Relaxed structures from a DFT study of Ge on P's site at the perfect screw dislocation in GaP (F-43m)

They can include metastable forms and reference structures, such as a clean host or a free molecule. Learned potentials proposed many of the starting structures, and made any amorphous part.

The defect in the perfect supercell (Ga288GeP287, charge -1), relaxed in r2SCAN:
576
Lattice="20.0321 -18.8864 0 20.0321 18.8864 0 0 0 15.4207" pbc="T T T"
P 20.033 -16.523 0
Ga 22.257 -15.736 0.001
P 15.58 -13.374 0.001
P 22.258 -13.375 0
Ga 17.805 -12.589 0
Ga 24.483 -12.588 0
P 11.128 -10.227 0
P 17.806 -10.227 0
P 24.483 -10.228 0.001
Ga 13.354 -9.441 0
Ga 20.032 -9.441 0
Ga 26.709 -9.438 -0.001
P 13.354 -7.08 0
P 20.032 -7.08 0
P 26.711 -7.079 0
Ga 8.903 -6.292 0
Ga 15.58 -6.294 0
Ga 22.259 -6.294 0
P 8.904 -3.932 0
P 15.58 -3.933 0
P 22.256 -3.933 0
P 28.919 -3.926 0.02
P 35.64 -3.927 0.003
Ga 4.452 -3.145 0
Ga 11.129 -3.145 0
Ga 17.806 -3.147 0
Ga 24.484 -3.148 -0.001
Ga 31.155 -3.141 0.008
P 4.452 -0.784 0
P 11.129 -0.785 0
P 17.807 -0.786 0
P 24.485 -0.786 0
P 31.149 -0.771 0.02
P 37.842 -0.785 -0.001
Ga -0.002 0.001 0.001
Ga 6.677 0.003 0
Ga 13.355 0.003 0
Ga 20.034 0.001 0
Ga 26.716 -0.002 -0.001
P 6.677 2.362 0
P 13.356 2.362 0
P 20.033 2.362 0
P 26.711 2.362 0
P 33.386 2.361 0
Ga 15.582 3.149 0
Ga 22.26 3.149 0
Ga 35.61 3.149 -0.001
Ga 8.903 3.15 0
Ga 28.938 3.15 -0.001
P 8.903 5.509 0
P 15.582 5.507 0
P 22.258 5.51 0
P 28.934 5.513 0
Ga 11.13 6.3 0.001
Ga 17.806 6.299 0
Ga 24.484 6.297 0
Ga 31.161 6.297 0
P 11.13 8.655 -0.001
P 17.806 8.658 0
P 24.484 8.659 0
Ga 13.363 9.437 0.012
Ga 20.03 9.447 0
Ga 26.709 9.447 0
P 13.358 11.778 0.003
P 20.032 11.807 0
P 26.709 11.808 0
Ga 15.57 12.6 0
Ga 22.256 12.594 0
P 22.261 14.954 0
Ga 17.817 15.736 0.012
Ga 18.916 -15.739 1.927
P 18.918 -13.377 1.928
P 25.597 -13.375 1.928
Ga 14.467 -12.589 1.928
Ga 21.143 -12.59 1.928
P 14.467 -10.227 1.928
P 21.144 -10.229 1.928
P 27.824 -10.226 1.927
Ga 10.016 -9.441 1.927
Ga 16.693 -9.441 1.928
Ga 23.37 -9.441 1.928
Ga 30.052 -9.435 1.924
P 10.016 -7.079 1.927
P 16.692 -7.08 1.928
P 23.369 -7.081 1.928
P 30.051 -7.077 1.924
Ga 12.241 -6.293 1.927
Ga 18.919 -6.294 1.927
Ga 25.597 -6.293 1.926
Ga 32.281 -6.286 1.917
P 5.566 -3.931 1.927
P 12.242 -3.932 1.927
P 18.917 -3.934 1.927
P 25.58 -3.933 1.935
P 32.265 -3.926 1.945
Ga 27.807 -3.15 1.93
Ga 34.495 -3.154 1.917
Ga 7.791 -3.145 1.927
Ga 14.467 -3.146 1.927
Ga 21.144 -3.147 1.927
P 1.116 -0.784 1.928
P 7.791 -0.784 1.928
P 14.468 -0.785 1.927
P 21.145 -0.786 1.927
P 27.821 -0.784 1.931
P 34.497 -0.788 1.924
Ga 3.339 0.003 1.928
Ga 10.016 0.003 1.928
Ga 16.695 0.001 1.927
Ga 23.373 0 1.927
Ga 30.047 0.018 1.93
Ga 36.721 -0.004 1.924
P 3.34 2.364 1.928
P 10.017 2.362 1.928
P 16.695 2.361 1.927
P 23.372 2.362 1.927
P 30.042 2.378 1.935
P 36.724 2.361 1.927
Ga 18.92 3.15 1.927
Ga 25.599 3.149 1.927
Ga 32.273 3.149 1.926
Ga 5.565 3.152 1.928
Ga 12.243 3.15 1.928
P 12.243 5.508 1.928
P 18.92 5.51 1.927
P 25.597 5.511 1.927
P 32.273 5.512 1.928
Ga 7.792 6.301 1.927
Ga 14.472 6.29 1.933
Ga 21.145 6.298 1.927
Ga 27.822 6.299 1.927
P 14.474 8.643 1.936
P 21.145 8.658 1.927
P 27.822 8.661 1.927
Ga 16.694 9.447 1.929
Ga 23.37 9.446 1.927
P 16.694 11.806 1.926
P 23.371 11.807 1.927
Ga 18.918 12.592 1.929
Ga 25.596 12.595 1.927
P 18.936 14.953 1.936
Ga 21.153 15.74 1.933
P 20.031 -16.525 3.855
Ga 22.256 -15.737 3.855
P 15.579 -13.377 3.855
P 22.258 -13.376 3.855
Ga 17.804 -12.591 3.855
Ga 24.484 -12.587 3.855
P 11.128 -10.226 3.855
P 17.805 -10.229 3.855
P 24.484 -10.227 3.855
Ga 13.354 -9.441 3.855
Ga 20.031 -9.442 3.855
Ga 26.712 -9.438 3.854
P 13.354 -7.08 3.855
P 20.03 -7.082 3.855
P 26.711 -7.078 3.855
Ga 8.903 -6.292 3.855
Ga 15.58 -6.294 3.855
Ga 22.257 -6.294 3.855
Ga 28.94 -6.29 3.852
P 8.905 -3.931 3.855
P 15.579 -3.933 3.855
P 22.249 -3.933 3.858
P 28.933 -3.93 3.855
P 35.614 -3.932 3.853
Ga 31.168 -3.15 3.861
Ga 4.456 -3.145 3.857
Ga 11.13 -3.145 3.855
Ga 17.804 -3.147 3.854
Ga 24.475 -3.147 3.859
P 4.454 -0.784 3.856
P 11.13 -0.785 3.855
P 17.807 -0.787 3.854
P 24.481 -0.785 3.857
P 31.157 -0.784 3.855
P 37.838 -0.787 3.854
Ga -0.003 0 3.855
Ga 6.678 0.004 3.855
Ga 13.356 0.002 3.855
Ga 20.033 0.001 3.854
Ga 26.71 0.001 3.855
Ga 33.385 -0.004 3.852
P 6.679 2.364 3.855
P 13.356 2.361 3.856
P 20.033 2.362 3.854
P 26.708 2.365 3.857
P 33.385 2.361 3.855
Ga 15.584 3.146 3.857
Ga 22.259 3.149 3.854
Ga 35.61 3.146 3.854
Ga 8.904 3.152 3.855
Ga 28.933 3.158 3.859
P 8.905 5.512 3.855
P 15.585 5.503 3.859
P 22.259 5.51 3.854
P 28.932 5.519 3.858
Ga 11.131 6.301 3.855
Ga 17.808 6.297 3.856
Ga 24.484 6.298 3.854
Ga 31.16 6.298 3.855
P 11.131 8.66 3.854
P 17.809 8.657 3.856
P 24.484 8.659 3.854
Ga 13.359 9.447 3.855
Ga 20.033 9.445 3.856
Ga 26.709 9.448 3.854
P 13.355 11.805 3.853
P 20.035 11.805 3.856
P 26.71 11.809 3.854
Ga 15.581 12.593 3.854
Ga 22.258 12.593 3.856
P 22.266 14.954 3.859
Ga 17.806 15.737 3.855
Ga 18.916 -15.739 5.783
P 18.918 -13.377 5.783
P 25.597 -13.375 5.783
Ga 14.466 -12.591 5.783
Ga 21.144 -12.59 5.783
P 14.466 -10.229 5.783
P 21.145 -10.229 5.783
P 27.824 -10.226 5.783
Ga 10.015 -9.44 5.783
Ga 16.692 -9.443 5.783
Ga 23.371 -9.441 5.783
P 10.016 -7.079 5.783
P 16.691 -7.081 5.783
P 23.37 -7.08 5.783
P 30.05 -7.078 5.783
Ga 12.241 -6.293 5.783
Ga 18.918 -6.295 5.783
Ga 25.599 -6.292 5.783
Ga 32.28 -6.293 5.783
P 5.571 -3.932 5.783
P 12.242 -3.932 5.783
P 18.913 -3.934 5.783
P 25.593 -3.931 5.783
P 32.275 -3.933 5.783
Ga 34.502 -3.151 5.783
Ga 7.794 -3.144 5.783
Ga 14.467 -3.146 5.783
Ga 21.137 -3.146 5.783
Ga 27.823 -3.148 5.783
P 1.114 -0.785 5.783
P 7.792 -0.784 5.783
P 14.468 -0.786 5.783
P 21.143 -0.785 5.783
P 27.821 -0.784 5.783
P 34.498 -0.787 5.783
Ga 3.338 0.002 5.783
Ga 10.017 0.004 5.783
Ga 16.695 -0.002 5.783
Ga 23.37 0.002 5.783
Ga 30.05 0.001 5.783
Ga 36.722 -0.003 5.783
P 3.339 2.363 5.783
P 10.018 2.364 5.783
P 16.697 2.357 5.783
P 23.369 2.364 5.783
P 30.045 2.366 5.783
P 36.724 2.361 5.783
Ga 18.922 3.148 5.783
Ga 32.273 3.147 5.783
Ga 5.564 3.152 5.783
Ga 12.244 3.152 5.783
Ga 25.596 3.151 5.783
P 12.244 5.511 5.783
P 18.922 5.508 5.783
P 25.595 5.513 5.783
P 32.273 5.51 5.783
Ga 7.792 6.301 5.783
Ga 14.47 6.298 5.783
Ga 21.147 6.297 5.783
Ga 27.819 6.305 5.783
P 14.47 8.656 5.783
P 21.148 8.657 5.783
P 27.82 8.665 5.783
Ga 10.02 9.45 5.783
Ga 16.695 9.446 5.783
Ga 23.372 9.445 5.783
P 16.695 11.806 5.783
P 23.373 11.806 5.783
Ga 18.919 12.592 5.783
Ga 25.597 12.594 5.783
P 18.922 14.953 5.783
Ga 21.146 15.74 5.783
P 20.031 -16.525 7.711
Ga 22.256 -15.737 7.71
P 15.579 -13.377 7.71
P 22.258 -13.376 7.71
Ga 17.804 -12.591 7.71
Ga 24.484 -12.587 7.71
P 11.128 -10.226 7.71
P 17.805 -10.229 7.71
P 24.484 -10.227 7.71
Ga 13.354 -9.441 7.71
Ga 20.031 -9.442 7.71
Ga 26.712 -9.438 7.711
P 13.354 -7.08 7.71
P 20.03 -7.082 7.71
P 26.711 -7.078 7.711
Ga 8.903 -6.292 7.711
Ga 15.58 -6.294 7.71
Ga 22.257 -6.294 7.71
Ga 28.94 -6.29 7.714
P 8.905 -3.931 7.711
P 15.579 -3.933 7.711
P 22.249 -3.933 7.708
P 28.933 -3.93 7.71
P 35.614 -3.932 7.713
Ga 31.168 -3.15 7.705
Ga 4.456 -3.145 7.709
Ga 11.13 -3.145 7.711
Ga 17.804 -3.147 7.712
Ga 24.475 -3.147 7.707
P 4.454 -0.784 7.71
P 11.13 -0.785 7.71
P 17.807 -0.787 7.711
P 24.481 -0.785 7.709
P 31.157 -0.784 7.71
P 37.838 -0.787 7.711
Ga -0.003 0 7.711
Ga 6.678 0.004 7.71
Ga 13.356 0.002 7.71
Ga 20.033 0.001 7.711
Ga 26.71 0.001 7.711
Ga 33.385 -0.004 7.714
P 6.679 2.364 7.71
P 13.356 2.361 7.71
P 20.033 2.362 7.711
P 26.708 2.365 7.709
P 33.385 2.361 7.711
Ga 15.584 3.146 7.709
Ga 22.259 3.149 7.712
Ga 35.61 3.146 7.711
Ga 8.904 3.152 7.71
Ga 28.933 3.159 7.707
P 8.905 5.512 7.71
P 15.585 5.503 7.707
P 22.259 5.51 7.711
P 28.932 5.519 7.708
Ga 11.131 6.301 7.711
Ga 17.808 6.297 7.71
Ga 24.484 6.298 7.711
Ga 31.16 6.298 7.71
P 11.131 8.66 7.711
P 17.809 8.657 7.71
P 24.484 8.659 7.711
Ga 13.359 9.447 7.711
Ga 20.033 9.445 7.71
Ga 26.709 9.448 7.712
P 13.355 11.805 7.713
P 20.035 11.805 7.71
P 26.71 11.809 7.711
Ga 15.581 12.593 7.712
Ga 22.259 12.593 7.71
P 22.266 14.954 7.707
Ga 17.806 15.737 7.711
Ga 18.916 -15.739 9.639
P 18.918 -13.377 9.638
P 25.597 -13.375 9.638
Ga 14.467 -12.589 9.638
Ga 21.143 -12.59 9.638
P 14.467 -10.227 9.638
P 21.144 -10.229 9.637
P 27.824 -10.226 9.639
Ga 10.016 -9.441 9.638
Ga 16.693 -9.441 9.638
Ga 23.37 -9.441 9.638
Ga 30.052 -9.435 9.641
P 10.016 -7.079 9.638
P 16.692 -7.08 9.638
P 23.369 -7.081 9.637
P 30.051 -7.077 9.641
Ga 12.241 -6.293 9.638
Ga 18.919 -6.294 9.638
Ga 25.597 -6.293 9.64
Ga 32.281 -6.286 9.648
P 5.566 -3.931 9.638
P 12.242 -3.932 9.638
P 18.917 -3.934 9.638
P 25.58 -3.933 9.63
P 32.265 -3.926 9.62
Ga 27.807 -3.15 9.636
Ga 34.495 -3.154 9.648
Ga 7.791 -3.145 9.638
Ga 14.467 -3.146 9.639
Ga 21.144 -3.147 9.639
P 1.116 -0.784 9.637
P 7.791 -0.784 9.638
P 14.468 -0.785 9.638
P 21.145 -0.786 9.638
P 27.821 -0.784 9.635
P 34.497 -0.788 9.641
Ga 3.339 0.003 9.637
Ga 10.016 0.003 9.638
Ga 16.695 0.001 9.638
Ga 23.373 0 9.639
Ga 30.047 0.018 9.636
Ga 36.721 -0.004 9.641
P 3.34 2.364 9.637
P 10.017 2.362 9.638
P 16.695 2.361 9.638
P 23.372 2.362 9.638
P 30.042 2.378 9.63
P 36.724 2.361 9.639
Ga 18.92 3.15 9.639
Ga 25.599 3.149 9.639
Ga 32.273 3.149 9.64
Ga 5.565 3.152 9.638
Ga 12.243 3.15 9.637
P 12.243 5.508 9.637
P 18.92 5.51 9.639
P 25.597 5.511 9.638
P 32.273 5.512 9.637
Ga 7.792 6.301 9.639
Ga 14.472 6.29 9.633
Ga 21.145 6.298 9.639
Ga 27.822 6.299 9.639
P 14.474 8.643 9.63
P 21.145 8.658 9.639
P 27.822 8.661 9.639
Ga 16.694 9.447 9.636
Ga 23.37 9.446 9.639
P 16.694 11.806 9.64
P 23.371 11.807 9.638
Ga 18.918 12.592 9.636
Ga 25.596 12.595 9.638
P 18.936 14.953 9.63
Ga 21.154 15.74 9.633
P 28.919 -3.926 11.546
P 31.149 -0.771 11.546
P 20.033 -16.523 11.565
Ga 22.257 -15.736 11.565
P 15.58 -13.374 11.565
P 22.258 -13.375 11.565
Ga 17.805 -12.589 11.565
Ga 24.483 -12.588 11.565
P 11.128 -10.227 11.566
P 17.806 -10.227 11.565
P 24.483 -10.228 11.565
Ga 13.354 -9.441 11.566
Ga 20.032 -9.441 11.566
Ga 26.709 -9.438 11.566
P 13.354 -7.08 11.566
P 20.032 -7.08 11.566
P 26.711 -7.079 11.565
Ga 8.903 -6.292 11.566
Ga 15.58 -6.294 11.566
Ga 22.259 -6.294 11.566
Ga 28.943 -6.285 11.574
P 8.904 -3.932 11.566
P 15.58 -3.933 11.566
P 22.256 -3.933 11.566
P 35.64 -3.927 11.562
Ga 4.452 -3.145 11.566
Ga 11.129 -3.145 11.566
Ga 17.806 -3.147 11.566
Ga 24.484 -3.148 11.567
Ga 31.155 -3.141 11.558
P 4.452 -0.784 11.566
P 11.129 -0.785 11.566
P 17.807 -0.786 11.566
P 24.485 -0.786 11.566
P 37.842 -0.785 11.566
Ga -0.002 0.001 11.565
Ga 6.677 0.003 11.565
Ga 13.355 0.003 11.566
Ga 20.034 0.001 11.566
Ga 26.716 -0.002 11.567
Ga 33.382 -0.007 11.574
P 6.677 2.362 11.566
P 13.356 2.362 11.566
P 20.033 2.362 11.566
P 26.711 2.362 11.566
P 33.386 2.361 11.565
Ga 15.582 3.149 11.566
Ga 22.26 3.149 11.566
Ga 35.61 3.149 11.566
Ga 8.903 3.15 11.565
Ga 28.937 3.15 11.567
P 8.903 5.509 11.566
P 15.582 5.507 11.565
P 22.258 5.51 11.566
P 28.934 5.513 11.566
Ga 11.13 6.3 11.565
Ga 17.806 6.299 11.566
Ga 24.484 6.297 11.566
Ga 31.161 6.297 11.566
P 11.13 8.655 11.567
P 17.806 8.658 11.566
P 24.484 8.659 11.566
Ga 13.363 9.437 11.554
Ga 20.03 9.447 11.566
Ga 26.709 9.447 11.566
P 13.358 11.778 11.562
P 20.032 11.807 11.566
P 26.709 11.808 11.566
Ga 15.57 12.6 11.566
Ga 22.256 12.594 11.566
P 22.261 14.954 11.565
Ga 17.817 15.736 11.553
Ga 18.923 -15.729 13.493
P 18.922 -13.369 13.493
P 25.592 -13.381 13.493
Ga 14.466 -12.59 13.493
Ga 21.147 -12.585 13.493
P 14.467 -10.228 13.493
P 21.146 -10.226 13.493
P 27.812 -10.242 13.493
Ga 10.016 -9.441 13.493
Ga 16.693 -9.442 13.493
Ga 23.372 -9.439 13.493
Ga 30.035 -9.449 13.493
P 10.016 -7.079 13.493
P 16.693 -7.081 13.493
P 23.372 -7.079 13.493
P 30.044 -7.107 13.493
Ga 12.241 -6.293 13.493
Ga 18.919 -6.294 13.493
Ga 25.6 -6.292 13.493
Ga 32.275 -6.306 13.493
P 5.566 -3.931 13.493
P 12.242 -3.932 13.493
P 18.918 -3.934 13.493
P 25.598 -3.931 13.493
Ge 32.275 -3.933 13.493
Ga 27.834 -3.153 13.493
Ga 7.79 -3.145 13.493
Ga 14.467 -3.145 13.493
Ga 21.144 -3.147 13.493
Ga 34.512 -3.142 13.493
P 1.113 -0.786 13.493
P 7.791 -0.784 13.493
P 14.468 -0.785 13.493
P 21.146 -0.786 13.493
P 27.826 -0.787 13.493
P 34.523 -0.772 13.493
Ga 3.336 0.001 13.493
Ga 10.016 0.003 13.493
Ga 16.695 0.001 13.493
Ga 23.374 0 13.493
Ga 30.059 -0.006 13.493
Ga 36.728 0.017 13.493
P 3.337 2.361 13.493
P 10.017 2.363 13.493
P 16.695 2.361 13.493
P 23.372 2.362 13.493
P 30.047 2.362 13.493
P 36.735 2.377 13.493
Ga 5.561 3.147 13.493
Ga 18.92 3.15 13.493
Ga 25.6 3.148 13.493
Ga 32.274 3.147 13.493
Ga 12.242 3.152 13.493
P 12.243 5.51 13.493
P 18.92 5.51 13.493
P 25.597 5.511 13.493
P 32.273 5.511 13.493
Ga 7.785 6.291 13.493
Ga 14.47 6.299 13.493
Ga 21.145 6.298 13.493
Ga 27.823 6.299 13.493
P 14.467 8.654 13.493
P 21.145 8.659 13.493
P 27.822 8.661 13.493
Ga 16.689 9.45 13.493
Ga 23.37 9.446 13.493
P 16.69 11.808 13.493
P 23.371 11.807 13.493
Ga 18.913 12.595 13.493
Ga 25.595 12.594 13.493
P 18.923 14.956 13.493
Ga 21.144 15.739 13.493
Ga 28.943 -6.285 15.412
Ga 33.382 -0.007 15.412
